Relaxed structures from a DFT study of O on C's site in B4C (Cm)

They can include metastable forms and reference structures, such as a clean host or a free molecule. Learned potentials proposed many of the starting structures, and made any amorphous part.

A periodic cell (B96C23O, charge -2), relaxed in r2SCAN:
120
Lattice="-4.8622 0 8.8409 -8.7521 -5.594 -0.0004 8.7521 -5.594 0.0004" pbc="T T T"
B -0.003 -11.172 0.001
B -4.375 -2.811 0.021
B 4.338 -2.819 -0.001
B 0.885 -9.752 0.532
B 0.819 -7.028 0.536
B 5.251 -6.955 0.516
B 0.852 -4.168 0.52
B 5.266 -4.244 0.512
B 0.841 -1.429 0.522
B -3.614 -6.95 0.564
B -3.506 -4.272 0.569
B -6.401 -6.536 1.319
B 2.383 -4.76 1.348
B -1.986 -3.678 1.344
B -1.993 -1.863 1.325
B -0.569 -10.249 1.446
B -2.002 -9.239 1.369
B -5.056 -7.625 1.382
B 3.802 -7.465 1.445
B -2.101 -7.386 1.355
B -0.652 -6.467 1.42
B 2.346 -6.527 1.369
B -6.355 -4.714 1.35
B -0.57 -4.668 1.428
B 3.783 -3.839 1.447
B -0.578 -0.876 1.432
B -4.93 -3.708 1.48
B -3.721 -7.065 2.3
B 0.929 -7.023 2.288
B 5.33 -6.919 2.258
B 5.317 -4.253 2.266
B -7.781 -4.182 2.286
B 0.958 -4.178 2.267
B -3.393 -4.076 2.338
B 0.936 -1.416 2.275
B -2.604 -8.391 2.78
B -6.866 -5.618 2.793
B 1.788 -5.609 2.811
B -2.516 -2.701 2.783
B -4.397 -8.482 2.909
B -8.706 -5.588 2.919
B -0.012 -5.595 2.89
B -4.345 -2.72 2.909
C 1.081 -8.401 3.109
C 5.478 -5.591 3.092
C 1.082 -2.803 3.092
B -4.381 -5.929 3.254
B 4.047 -5.45 3.31
O -3.258 -5.031 3.427
B -0.271 -8.394 3.571
B -0.25 -2.775 3.579
C -5.761 -5.633 3.975
C -1.624 -8.369 4.064
C 2.786 -5.59 4.064
C -1.587 -2.758 4.095
B -6.802 -8.385 4.423
C -5.089 -8.43 4.406
C -9.449 -5.579 4.403
C -0.712 -5.564 4.39
B 6.304 -5.582 4.418
B -6.77 -2.815 4.411
C -5.044 -2.774 4.393
B -2.405 -5.458 4.504
B -1.562 -9.735 4.944
B -1.58 -7.007 4.921
B -5.9 -6.942 4.915
B 2.84 -6.938 4.923
B -5.841 -4.282 4.883
B 2.813 -4.245 4.942
B -1.52 -4.09 5.006
B -1.541 -1.399 4.955
B -0.051 -6.487 5.746
B -3.008 -10.274 5.847
B -4.431 -9.292 5.769
B -7.366 -7.462 5.838
B -4.435 -7.489 5.772
B 1.391 -7.489 5.827
B -8.788 -6.474 5.781
B -3.017 -6.47 5.843
B -8.789 -4.682 5.763
B -0.036 -4.68 5.776
B -7.341 -3.729 5.82
B -4.414 -3.693 5.781
B -4.417 -1.891 5.763
B -2.983 -4.647 5.928
B 1.381 -3.696 5.853
B -2.999 -0.896 5.856
B -1.49 -9.756 6.691
B -10.229 -7 6.696
B -5.874 -6.951 6.699
B -1.488 -7.005 6.684
B 2.891 -6.968 6.683
B -5.862 -4.248 6.681
B -1.466 -4.159 6.726
B 2.886 -4.216 6.694
B -4.999 -8.389 7.211
B -9.349 -5.573 7.226
B -0.6 -5.591 7.208
B -4.994 -2.801 7.202
B -6.808 -8.383 7.319
B -11.154 -5.585 7.316
B -2.398 -5.584 7.348
B -6.782 -2.818 7.302
C -1.368 -8.383 7.53
C -5.789 -5.589 7.536
C 3.022 -5.591 7.519
C -1.374 -2.79 7.517
B -2.712 -8.381 8.009
B 1.684 -5.597 7.989
B -2.714 -2.774 8.007
B -7.021 -5.727 8.347
C -4.05 -8.388 8.51
C -8.476 -5.609 8.543
C 0.349 -5.612 8.485
C -4.055 -2.793 8.507
C -7.572 -8.406 8.8
C -11.884 -5.592 8.809
B -4.879 -5.588 8.825
C -3.123 -5.591 8.828
C -7.506 -2.811 8.809

A periodic cell (B96C23O, charge -1, atomic moments summing to 0.5 μB), relaxed in r2SCAN:
120
Lattice="-4.8622 0 8.8409 -8.7521 -5.594 -0.0004 8.7521 -5.594 0.0004" pbc="T T T"
B -4.368 -2.809 0.01
B 0.886 -9.758 0.525
B -3.571 -6.98 0.548
B 0.839 -7.043 0.528
B 5.254 -6.951 0.514
B 5.254 -4.257 0.508
B 0.863 -4.164 0.52
B 0.851 -1.431 0.519
B -3.483 -4.25 0.553
B -6.388 -6.527 1.316
B 2.357 -6.521 1.341
B -6.349 -4.714 1.344
B 2.368 -4.738 1.318
B -1.987 -1.857 1.325
B -0.567 -10.265 1.437
B -2.011 -9.277 1.361
B -5.031 -7.594 1.372
B 3.804 -7.478 1.425
B -2.093 -7.443 1.409
B -0.616 -6.495 1.45
B -0.571 -4.678 1.438
B 3.78 -3.791 1.389
B -1.974 -3.667 1.355
B -0.57 -0.883 1.429
B -4.923 -3.719 1.465
B -3.695 -7.076 2.304
B 0.923 -7.027 2.277
B 5.327 -6.935 2.258
B 5.304 -4.251 2.257
B -7.778 -4.186 2.277
B 0.954 -4.177 2.263
B -3.384 -4.087 2.328
B 0.95 -1.417 2.271
B -2.62 -8.403 2.791
B -6.856 -5.613 2.791
B 1.814 -5.605 2.787
B -2.51 -2.701 2.779
B -4.418 -8.5 2.878
B -8.699 -5.591 2.907
B 0.022 -5.583 2.901
B -4.344 -2.734 2.896
C 1.074 -8.402 3.102
C 5.454 -5.595 3.102
C 1.087 -2.808 3.085
B -4.359 -5.924 3.246
O -3.222 -5.028 3.407
B -0.28 -8.399 3.557
B 4.106 -5.576 3.567
B -0.246 -2.769 3.572
C -5.757 -5.639 3.969
C -1.627 -8.379 4.061
C 2.767 -5.601 4.077
C -1.583 -2.761 4.09
B -2.422 -11.177 4.417
C -5.094 -8.443 4.386
C -9.439 -5.582 4.393
C -0.694 -5.558 4.393
B -6.774 -2.823 4.403
C -5.046 -2.79 4.383
B 1.948 -2.798 4.419
B -2.393 -5.463 4.487
B -1.552 -9.737 4.943
B -1.569 -7.01 4.912
B 2.827 -6.964 4.937
B -5.892 -6.945 4.893
B -5.837 -4.294 4.866
B -1.538 -1.41 4.949
B 2.81 -4.242 4.953
B -1.502 -4.093 5.001
B -4.421 -7.498 5.739
B -0.051 -6.5 5.746
B -2.995 -10.275 5.848
B -4.423 -9.296 5.761
B -7.361 -7.473 5.832
B 1.386 -7.501 5.832
B -8.786 -6.487 5.768
B -3.014 -6.475 5.816
B -8.784 -4.69 5.757
B -0.029 -4.687 5.785
B -7.335 -3.737 5.812
B -4.398 -3.691 5.762
B -4.414 -1.893 5.761
B -2.973 -4.651 5.91
B 1.381 -3.701 5.865
B -2.99 -0.899 5.852
B -1.478 -9.759 6.692
B -5.851 -6.967 6.666
B -1.491 -7.012 6.676
B 2.896 -6.972 6.687
B -5.839 -4.235 6.657
B -1.465 -4.168 6.722
B 2.892 -4.222 6.697
B -1.473 -1.416 6.693
B -4.984 -8.393 7.199
B -9.352 -5.585 7.216
B -0.602 -5.601 7.207
B -4.981 -2.803 7.198
B -6.788 -8.38 7.321
B -11.15 -5.592 7.32
B -2.406 -5.599 7.328
B -6.771 -2.818 7.303
C -1.357 -8.388 7.521
C -5.746 -5.596 7.508
C 3.028 -5.595 7.514
C -1.366 -2.794 7.511
B -2.7 -8.385 8.009
B -7.084 -5.625 8.013
B 1.688 -5.598 7.991
B -2.703 -2.786 8.008
C -4.044 -8.393 8.501
C -8.424 -5.612 8.529
C 0.347 -5.615 8.482
C -4.046 -2.798 8.501
B -4.862 -11.182 8.836
C -7.537 -8.382 8.814
C -11.874 -5.596 8.809
B -4.886 -5.6 8.84
C -3.151 -5.612 8.81
C -7.496 -2.816 8.808
B -0.505 -2.835 8.824

A periodic cell (B96C23O, charge +1, atomic moments summing to 0.8 μB), relaxed in r2SCAN:
120
Lattice="-4.8622 0 8.8409 -8.7521 -5.594 -0.0004 8.7521 -5.594 0.0004" pbc="T T T"
B -4.366 -2.804 0.003
B 0.882 -9.75 0.525
B -3.547 -6.961 0.519
B 0.851 -7.039 0.528
B 5.252 -6.953 0.522
B -3.483 -4.241 0.539
B 0.868 -4.161 0.517
B 5.248 -4.241 0.518
B 0.849 -1.437 0.513
B -1.999 -9.278 1.349
B -6.407 -6.508 1.307
B 2.365 -6.513 1.345
B -6.36 -4.706 1.338
B 2.366 -4.724 1.329
B -1.971 -3.671 1.348
B -1.985 -1.872 1.336
B -0.558 -10.267 1.443
B -5.034 -7.535 1.376
B -2.046 -7.466 1.379
B 3.806 -7.48 1.433
B -0.599 -6.489 1.449
B -0.567 -4.676 1.435
B 3.784 -3.752 1.411
B -0.568 -0.889 1.433
B -4.931 -3.715 1.454
B -3.613 -7.116 2.248
B 0.929 -7.022 2.278
B 5.323 -6.944 2.267
B -7.782 -4.179 2.279
B 0.951 -4.173 2.266
B 5.319 -4.246 2.266
B -3.391 -4.097 2.298
B 0.944 -1.424 2.267
B -2.588 -8.403 2.804
B -6.878 -5.617 2.782
B 1.817 -5.6 2.79
B -2.523 -2.728 2.796
B -4.41 -8.489 2.92
B -8.699 -5.596 2.916
B 0.025 -5.582 2.902
B -4.347 -2.752 2.91
C 1.081 -8.399 3.1
C 5.45 -5.591 3.106
C 1.088 -2.804 3.087
B -4.453 -5.926 3.285
O -3.222 -5.208 3.295
B -0.267 -8.393 3.565
B 4.107 -5.6 3.594
B -0.248 -2.774 3.572
C -5.783 -5.636 3.977
C -1.616 -8.375 4.07
C 2.763 -5.599 4.081
C -1.586 -2.767 4.089
B -2.421 -11.178 4.42
C -5.093 -8.435 4.403
C -9.44 -5.58 4.395
C -0.693 -5.569 4.392
B -6.778 -2.821 4.403
C -5.049 -2.789 4.389
B 1.941 -2.805 4.42
B -2.386 -5.5 4.49
B -1.554 -9.739 4.947
B -5.903 -6.961 4.906
B -1.56 -7.019 4.927
B 2.823 -6.962 4.94
B -5.842 -4.275 4.878
B -1.542 -1.413 4.948
B 2.81 -4.247 4.956
B -1.526 -4.1 4.981
B -4.423 -9.302 5.771
B -7.366 -7.467 5.832
B -4.423 -7.501 5.752
B 1.383 -7.502 5.834
B -8.789 -6.483 5.764
B -3.01 -6.484 5.831
B -0.045 -6.494 5.755
B -8.788 -4.687 5.758
B -0.038 -4.685 5.773
B -7.34 -3.737 5.815
B -4.402 -3.684 5.761
B -4.416 -1.887 5.764
B -2.996 -10.277 5.853
B -2.989 -4.653 5.887
B 1.378 -3.697 5.863
B -2.991 -0.9 5.853
B -1.479 -9.757 6.694
B -5.851 -6.963 6.674
B -1.488 -7.012 6.684
B 2.891 -6.971 6.687
B -5.838 -4.233 6.661
B -1.475 -4.164 6.711
B 2.892 -4.219 6.7
B -1.474 -1.414 6.691
B -4.981 -8.389 7.207
B -9.354 -5.583 7.212
B -0.609 -5.591 7.209
B -4.984 -2.799 7.201
B -6.776 -8.376 7.321
B -11.153 -5.591 7.321
B -2.41 -5.592 7.327
B -6.773 -2.814 7.304
C -1.357 -8.387 7.522
C -5.732 -5.594 7.505
C 3.019 -5.596 7.519
C -1.362 -2.79 7.514
B -2.701 -8.389 8.002
B -7.076 -5.601 7.98
B 1.678 -5.606 7.984
B -2.71 -2.786 7.987
C -4.041 -8.389 8.503
C -8.411 -5.597 8.517
C 0.34 -5.6 8.495
C -4.045 -2.799 8.499
B -4.864 -11.18 8.837
C -7.519 -8.376 8.821
C -11.888 -5.588 8.802
B -4.879 -5.597 8.839
C -3.147 -5.605 8.812
C -7.492 -2.803 8.812
B -0.493 -2.818 8.815

A periodic cell (B96C23O, charge +2), relaxed in r2SCAN:
120
Lattice="-4.8622 0 8.8409 -8.7521 -5.594 -0.0004 8.7521 -5.594 0.0004" pbc="T T T"
B -4.376 -8.377 0.001
B -4.375 -2.81 0.001
B 0.857 -9.749 0.518
B 0.867 -7.028 0.513
B 5.246 -6.963 0.524
B 0.864 -4.158 0.513
B 5.249 -4.224 0.523
B 0.86 -1.435 0.517
B -3.525 -6.93 0.552
B -3.523 -4.255 0.552
B -2.008 -9.268 1.347
B 2.383 -6.497 1.326
B 2.383 -4.693 1.323
B -2.008 -1.921 1.346
B -0.595 -10.273 1.423
B -4.962 -7.474 1.437
B -2.019 -7.458 1.373
B 3.799 -7.483 1.417
B -6.375 -6.496 1.361
B -0.575 -6.498 1.435
B -6.376 -4.69 1.36
B -0.576 -4.688 1.433
B -4.962 -3.709 1.44
B -2.019 -3.731 1.378
B 3.799 -3.701 1.419
B -0.594 -0.911 1.425
B 0.922 -9.761 2.269
B 0.952 -7.017 2.255
B 5.31 -6.973 2.269
B -3.491 -6.936 2.338
B -3.492 -4.249 2.338
B 0.951 -4.169 2.255
B 5.311 -4.213 2.267
B 0.923 -1.425 2.267
B -2.582 -8.375 2.796
B -6.974 -5.592 2.79
B 1.836 -5.593 2.77
B -2.584 -2.811 2.798
B -4.375 -8.382 2.881
B -8.765 -5.593 2.897
B 0.061 -5.593 2.885
B -4.378 -2.805 2.883
C 1.058 -8.386 3.082
C 5.45 -5.593 3.082
C 1.058 -2.8 3.081
C -3.429 -5.595 3.229
B -0.292 -8.409 3.534
B 4.107 -5.593 3.547
B -0.292 -2.776 3.534
C -1.616 -8.399 4.077
O -6.245 -5.593 4.135
C 2.772 -5.592 4.073
C -1.615 -2.786 4.077
C -5.108 -8.37 4.341
B -2.252 -5.595 4.333
C -5.11 -2.816 4.344
B 1.911 -8.398 4.399
C -9.47 -5.592 4.391
C -0.612 -5.591 4.391
B 6.304 -5.594 4.407
B 1.913 -2.789 4.398
B -3.935 -5.599 4.686
B -1.572 -9.757 4.939
B -1.488 -7.063 4.935
B 2.808 -6.967 4.924
B -6.038 -6.896 4.899
B -6.029 -4.284 4.898
B 2.814 -4.216 4.921
B -1.491 -4.125 4.934
B -1.57 -1.43 4.939
B -4.498 -7.387 5.639
B -4.496 -3.799 5.644
B -4.423 -9.248 5.716
B -4.425 -1.935 5.717
B -3.017 -10.267 5.833
B -7.416 -7.473 5.847
B -8.829 -6.49 5.766
B -2.924 -6.485 5.835
B -0.019 -6.504 5.768
B -8.828 -4.699 5.763
B -2.925 -4.697 5.832
B -0.018 -4.685 5.767
B -7.415 -3.713 5.848
B -3.018 -0.916 5.835
B 1.382 -7.499 5.85
B 1.384 -3.686 5.852
B -5.838 -9.786 6.67
B -1.507 -9.768 6.69
B -1.452 -7.035 6.701
B -5.905 -6.934 6.678
B -5.905 -4.248 6.681
B -1.453 -4.151 6.701
B -5.843 -1.397 6.673
B -1.507 -1.417 6.689
B -4.976 -8.335 7.181
B -9.384 -5.592 7.214
B -0.594 -5.591 7.22
B -4.979 -2.845 7.186
B -6.787 -8.371 7.319
B -11.182 -5.592 7.323
B -2.388 -5.591 7.338
B -6.789 -2.814 7.322
C -1.36 -8.396 7.516
C -5.763 -5.592 7.52
C 3.038 -5.59 7.479
C -1.363 -2.789 7.517
B -2.695 -8.412 8.022
B -7.105 -5.592 8.024
B 1.7 -5.588 7.998
B -2.697 -2.775 8.023
C -4.047 -8.378 8.483
C -8.445 -5.591 8.509
C 0.357 -5.591 8.501
C -4.049 -2.805 8.485
C -7.511 -8.364 8.822
C -11.89 -5.591 8.824
B -4.874 -5.594 8.836
C -3.139 -5.593 8.804
B 3.878 -5.593 8.832
C -7.511 -2.82 8.825

A periodic cell (B96C23O, charge -2), relaxed in r2SCAN:
120
Lattice="-4.8622 0 8.8409 -8.7521 -5.594 -0.0004 8.7521 -5.594 0.0004" pbc="T T T"
B -4.368 -2.801 0.027
B 4.337 -2.799 0.01
B 0.857 -9.751 0.49
B 0.865 -7.012 0.511
B 5.254 -6.958 0.541
B 5.255 -4.226 0.524
B 0.874 -4.139 0.518
B 0.904 -1.437 0.541
B -3.511 -6.958 0.554
B -3.513 -4.248 0.564
B -1.989 -9.278 1.343
B 2.373 -6.485 1.342
B -6.385 -4.662 1.286
B 2.379 -4.691 1.343
B -0.584 -10.279 1.403
B -2.002 -7.476 1.377
B -6.348 -6.468 1.381
B -0.584 -6.476 1.415
B -0.575 -4.678 1.42
B -2.015 -3.729 1.377
B 3.806 -3.716 1.438
B -1.981 -1.921 1.353
B -0.553 -0.908 1.439
B -4.947 -7.496 1.457
B 3.81 -7.476 1.451
B -4.956 -3.689 1.454
B 0.885 -9.705 2.204
B 0.918 -6.995 2.238
B -7.783 -6.982 2.312
B -3.469 -6.973 2.334
B -3.498 -4.27 2.345
B 0.94 -4.163 2.268
B 5.345 -4.231 2.271
B -3.412 -1.385 2.284
B -6.962 -5.442 2.733
B -2.525 -8.395 2.816
B 1.812 -5.595 2.784
B -2.546 -2.822 2.797
B -4.314 -8.451 2.912
B -8.735 -5.556 2.9
B 0.006 -5.589 2.891
C 0.979 -8.355 2.964
B -4.313 -2.788 2.953
C 5.457 -5.601 3.117
C 1.107 -2.787 3.107
C -3.56 -5.63 3.231
B 4.101 -5.657 3.569
B -0.238 -2.811 3.59
B -0.168 -8.368 3.847
O -6.041 -4.954 3.784
B -4.966 -5.884 3.922
C -1.615 -8.397 4.124
C 2.763 -5.648 4.078
C -1.584 -2.808 4.083
C -4.992 -8.533 4.418
B -6.731 -8.416 4.4
B -11.173 -5.602 4.441
C -9.448 -5.577 4.4
C -0.744 -5.597 4.385
B 1.459 -8.312 4.473
B -2.521 -5.621 4.451
C -4.875 -2.727 4.465
B -6.026 -3.871 4.791
B -5.664 -7.094 4.871
B 2.757 -7.069 4.888
B -1.573 -4.179 4.945
B -1.518 -1.442 4.947
B -1.574 -9.74 4.976
B -1.569 -7.036 4.969
B 2.843 -4.298 4.953
B -8.749 -6.489 5.749
B -4.397 -9.381 5.812
B -4.327 -7.596 5.82
B -7.28 -7.45 5.787
B -0.06 -6.457 5.802
B -8.803 -4.704 5.785
B -0.056 -4.683 5.763
B -4.378 -3.669 5.786
B 1.396 -3.696 5.838
B -4.36 -1.91 5.811
B -2.978 -10.328 5.893
B 1.329 -7.425 5.896
B -2.97 -6.529 5.91
B -2.998 -4.686 5.899
B -7.432 -3.697 5.861
B -2.953 -0.932 5.896
B -5.854 -4.214 6.615
B -10.176 -7.035 6.692
B -5.795 -6.988 6.652
B -1.463 -7.01 6.721
B 2.907 -6.982 6.673
B 2.895 -4.251 6.706
B -10.224 -4.183 6.718
B -1.476 -4.163 6.701
B -4.976 -8.426 7.221
B -9.328 -5.61 7.223
B -0.609 -5.573 7.23
B -5.01 -2.802 7.23
B -6.769 -8.383 7.307
B -11.114 -5.616 7.34
B -6.825 -2.808 7.309
B -2.39 -5.586 7.351
C -1.348 -8.395 7.546
C -5.712 -5.603 7.464
C 3.024 -5.621 7.532
C -1.367 -2.796 7.516
B -2.808 -2.801 7.734
B -2.693 -8.383 8.011
B -7.049 -5.586 7.973
B 1.684 -5.635 7.995
C -4.038 -8.386 8.499
C -8.382 -5.598 8.521
C 0.35 -5.593 8.51
C -4.04 -2.79 8.519
C -7.516 -8.376 8.817
C -11.862 -5.598 8.815
B -4.865 -5.578 8.816
C -3.124 -5.575 8.821
C -7.506 -2.812 8.829
B -4.853 -0.012 8.839

A periodic cell (B252C62O, charge +2), relaxed in r2SCAN:
315
Lattice="1.4589 0 13.2618 -10.6971 -8.391 -4.4211 10.6971 -8.391 4.4211" pbc="T T T"
B -8.311 -9.291 -3.044
B -8.311 -7.49 -3.044
B -5.422 -9.732 -2.081
B -5.422 -7.05 -2.08
B -4.512 -11.172 -1.62
B -8.914 -8.391 -1.62
B -4.513 -5.611 -1.619
B -6.31 -11.173 -1.533
B -6.31 -5.61 -1.532
C -5.372 -8.392 -1.185
B -2.201 -11.212 -0.88
B -2.201 -5.569 -0.88
C -3.534 -11.194 -0.346
O -8.179 -8.391 -0.28
C -3.534 -5.588 -0.347
B -4.191 -8.39 -0.082
C -2.64 -13.985 -0.027
C -2.552 -8.391 -0.022
C -2.641 -2.797 -0.027
B -0.001 0 0.004
B -5.869 -8.397 0.268
B 0.876 -15.349 0.532
B -3.491 -12.553 0.518
B 0.875 -12.627 0.52
B -3.426 -9.862 0.518
B 0.883 -9.753 0.524
B -7.978 -9.694 0.483
B -7.977 -7.086 0.483
B 0.883 -7.03 0.524
B -3.426 -6.92 0.518
B -3.491 -4.229 0.519
B 0.875 -4.156 0.52
B 0.876 -1.433 0.532
B -6.439 -10.184 1.222
B -6.438 -6.596 1.225
B -1.999 -14.885 1.342
B -1.99 -13.086 1.345
B 2.385 -12.094 1.34
B 2.389 -10.293 1.343
B -1.957 -9.302 1.35
B -1.957 -7.48 1.35
B 2.389 -6.49 1.342
B 2.385 -4.688 1.34
B -1.99 -3.696 1.345
B -1.999 -1.897 1.342
B -0.581 -15.875 1.43
B -0.568 -12.097 1.431
B -0.55 -10.285 1.439
B -4.865 -9.288 1.418
B -4.867 -7.495 1.417
B -0.55 -6.497 1.438
B -0.568 -4.685 1.431
B -0.58 -0.907 1.43
B 0.926 -15.357 2.28
B -3.431 -12.562 2.268
B 0.945 -12.61 2.267
B 5.318 -12.572 2.277
B -3.391 -9.833 2.282
B 0.957 -9.768 2.275
B 5.322 -9.814 2.269
B -7.846 -9.733 2.26
B -7.846 -7.049 2.26
B 0.957 -7.014 2.275
B 5.322 -6.968 2.269
B -3.392 -6.949 2.282
B -3.431 -4.219 2.268
B 0.945 -4.172 2.267
B 5.319 -4.21 2.277
B 0.926 -1.425 2.28
B -2.565 -13.985 2.788
B 1.828 -11.195 2.788
B -2.539 -8.391 2.802
B 6.196 -8.391 2.788
B 1.828 -5.587 2.788
B -2.564 -2.797 2.788
B 0.032 -11.191 2.906
B -4.328 -8.391 2.922
B 4.4 -8.392 2.9
B 0.031 -5.592 2.906
C 1.049 -13.984 3.093
C -3.3 -11.19 3.102
C 5.455 -11.192 3.092
C -7.698 -8.391 3.103
C 1.083 -8.391 3.097
C -3.3 -5.592 3.102
C 5.455 -5.59 3.091
C 1.049 -2.798 3.093
B -0.297 -13.978 3.568
B -4.637 -11.212 3.602
B 4.112 -11.185 3.562
B -9.039 -8.391 3.605
B -0.253 -8.391 3.587
B 8.483 -8.391 3.572
B -4.637 -5.57 3.602
B 4.112 -5.597 3.561
B -0.297 -2.804 3.568
C -1.626 -13.984 4.085
C -5.989 -11.168 4.058
C 2.775 -11.203 4.08
C -1.598 -8.391 4.085
C 7.144 -8.391 4.08
C -5.989 -5.615 4.058
C 2.775 -5.579 4.08
C -1.626 -2.799 4.085
C 3.647 -14.013 4.347
C 3.648 -2.77 4.346
B 1.912 -13.997 4.402
B -2.424 -11.186 4.428
C -0.694 -11.19 4.397
B 6.321 -11.192 4.412
B -6.809 -8.391 4.422
C -5.074 -8.391 4.395
B 1.951 -8.391 4.418
C 3.681 -8.391 4.393
B -2.424 -5.596 4.428
C -0.694 -5.592 4.397
B 6.321 -5.59 4.412
B 1.913 -2.785 4.402
B 2.813 -12.572 4.924
B -5.932 -9.824 4.943
B -1.553 -9.752 4.949
B 2.819 -9.833 4.943
B 7.188 -9.754 4.941
B -5.933 -6.959 4.943
B -1.553 -7.03 4.949
B 7.188 -7.029 4.941
B 2.819 -6.949 4.943
B 2.814 -4.21 4.923
B -1.562 -12.625 4.95
B -1.562 -4.157 4.951
B 4.334 -13.131 5.718
B 4.335 -3.65 5.717
B -0.079 -15.885 5.763
B 1.37 -13.091 5.846
B -0.049 -12.09 5.767
B 5.753 -12.119 5.835
B -0.045 -10.287 5.765
B 5.743 -10.29 5.846
B -4.422 -9.292 5.766
B 4.329 -9.293 5.76
B -4.422 -7.49 5.766
B 4.329 -7.489 5.761
B -0.044 -6.495 5.765
B 5.743 -6.492 5.845
B -0.048 -4.692 5.767
B 5.753 -4.663 5.835
B 1.371 -3.691 5.845
B -0.079 -0.896 5.763
B 1.338 -14.905 5.85
B -3.002 -12.09 5.859
B -2.998 -10.276 5.857
B -7.378 -9.299 5.853
B 1.378 -9.3 5.851
B -7.378 -7.484 5.854
B 1.377 -7.482 5.851
B -2.998 -6.507 5.857
B -3.003 -4.693 5.86
B 1.338 -1.877 5.85
B -1.487 -12.607 6.701
B 2.911 -12.596 6.672
B -5.86 -9.813 6.694
B -1.482 -9.762 6.699
B 2.895 -9.821 6.689
B 7.258 -9.768 6.689
B -5.86 -6.969 6.694
B -1.481 -7.02 6.699
B 2.895 -6.961 6.689
B 7.257 -7.014 6.689
B -1.487 -4.175 6.701
B 2.912 -4.185 6.671
B 3.777 -14.04 7.182
B -0.606 -11.185 7.214
B -4.984 -8.391 7.215
B 3.768 -8.391 7.209
B -0.605 -5.597 7.214
B 3.777 -2.74 7.182
B 1.965 -14 7.311
B -2.406 -11.177 7.336
B 6.337 -11.195 7.317
B -6.779 -8.391 7.331
B 1.972 -8.391 7.323
B 10.687 -8.391 7.325
B -2.406 -5.606 7.336
B 6.336 -5.587 7.317
B 1.965 -2.783 7.311
C -1.362 -13.985 7.519
C -5.728 -11.18 7.522
C 3.028 -11.219 7.496
C -1.359 -8.391 7.527
C 7.384 -8.391 7.513
C -5.728 -5.601 7.522
C 3.028 -5.562 7.495
C -1.362 -2.797 7.519
B 1.687 -11.19 7.991
B -2.701 -8.391 8.01
B 6.044 -8.391 7.995
B 1.687 -5.592 7.992
C 0.349 -11.187 8.5
C -4.043 -8.391 8.511
C 4.709 -8.391 8.503
C 0.349 -5.596 8.501
B -0.49 -13.983 8.838
C 1.249 -13.991 8.81
B -4.863 -11.173 8.85
C -3.133 -11.167 8.833
B 3.888 -11.199 8.831
C 5.62 -11.195 8.808
C -7.498 -8.391 8.837
B -0.489 -8.391 8.848
C 1.245 -8.391 8.812
B 8.246 -8.391 8.839
C 9.977 -8.391 8.816
C -3.133 -5.615 8.833
B 3.888 -5.583 8.83
C 5.619 -5.587 8.808
B -0.49 -2.8 8.838
C 1.249 -2.792 8.81
B -4.863 -5.61 8.85
B 0.38 -15.419 9.366
B -3.992 -12.613 9.371
B 4.757 -12.633 9.355
B 0.392 -12.549 9.361
B 0.389 -9.827 9.364
B 4.759 -9.757 9.359
B 9.119 -9.829 9.366
B -3.999 -9.731 9.395
B -4 -7.052 9.395
B 0.389 -6.955 9.364
B 4.759 -7.025 9.359
B 9.118 -6.953 9.366
B -3.992 -4.17 9.372
B 0.392 -4.234 9.361
B 4.757 -4.15 9.354
B 0.38 -1.363 9.366
B 1.896 -14.89 10.183
B 1.9 -13.091 10.181
B -2.483 -12.067 10.194
B 6.27 -12.099 10.178
B -2.497 -10.257 10.219
B 6.267 -10.297 10.179
B 1.905 -9.293 10.172
B 1.905 -7.489 10.172
B -2.496 -6.526 10.219
B 6.268 -6.486 10.179
B -2.484 -4.715 10.194
B 6.27 -4.683 10.178
B 1.9 -3.691 10.181
B 1.896 -1.892 10.183
B -1.061 -14.89 10.273
B -1.058 -13.067 10.273
B 3.319 -12.106 10.268
B -5.438 -10.268 10.29
B 3.319 -10.288 10.264
B -1.051 -9.298 10.286
B 7.68 -9.301 10.273
B -1.051 -7.484 10.287
B 7.68 -7.481 10.273
B -5.438 -6.515 10.291
B 3.319 -6.495 10.264
B 3.318 -4.676 10.268
B -1.058 -3.716 10.273
B -1.061 -1.893 10.274
B 0.459 -15.408 11.114
B 0.467 -12.565 11.11
B 4.836 -12.621 11.11
B 0.479 -9.817 11.108
B 4.835 -9.772 11.108
B 9.195 -9.815 11.116
B 0.478 -6.966 11.109
B 4.835 -7.01 11.107
B 9.194 -6.967 11.116
B 0.467 -4.217 11.11
B 4.835 -4.161 11.11
B 0.459 -1.373 11.114
B 1.338 -13.99 11.632
B 5.71 -11.198 11.627
B 1.362 -8.391 11.621
B 10.069 -8.391 11.632
B 5.71 -5.584 11.627
B 1.338 -2.792 11.632
B -0.46 -13.984 11.743
B 3.915 -11.196 11.739
B -0.416 -8.392 11.734
B 8.275 -8.391 11.745
B 3.914 -5.587 11.739
B -0.46 -2.798 11.743
C 0.606 -11.189 11.935
C 4.969 -8.391 11.927
C 0.606 -5.593 11.935
B 3.626 -13.986 12.419
B 7.993 -11.194 12.421
B 3.632 -8.391 12.414
B 7.993 -5.587 12.421
B 3.626 -2.796 12.419
C 2.287 -13.991 12.926
C 6.654 -11.2 12.924
C 2.295 -8.391 12.923
C 11.014 -8.391 12.925
C 6.654 -5.583 12.924
C 2.287 -2.791 12.926
C 3.195 -11.191 13.234
C 7.564 -8.391 13.235
C 3.195 -5.591 13.234
B 1.466 -11.189 13.26
B 5.834 -8.391 13.256
B 1.466 -5.593 13.26
B 6.706 -9.831 13.783
B 6.706 -6.952 13.783
B 8.216 -9.292 14.604
B 8.216 -7.49 14.604
B 5.26 -13.085 14.695
B 5.265 -9.301 14.691
B 5.265 -7.482 14.691
B 5.261 -3.698 14.694
C 11.288 -8.391 16.363
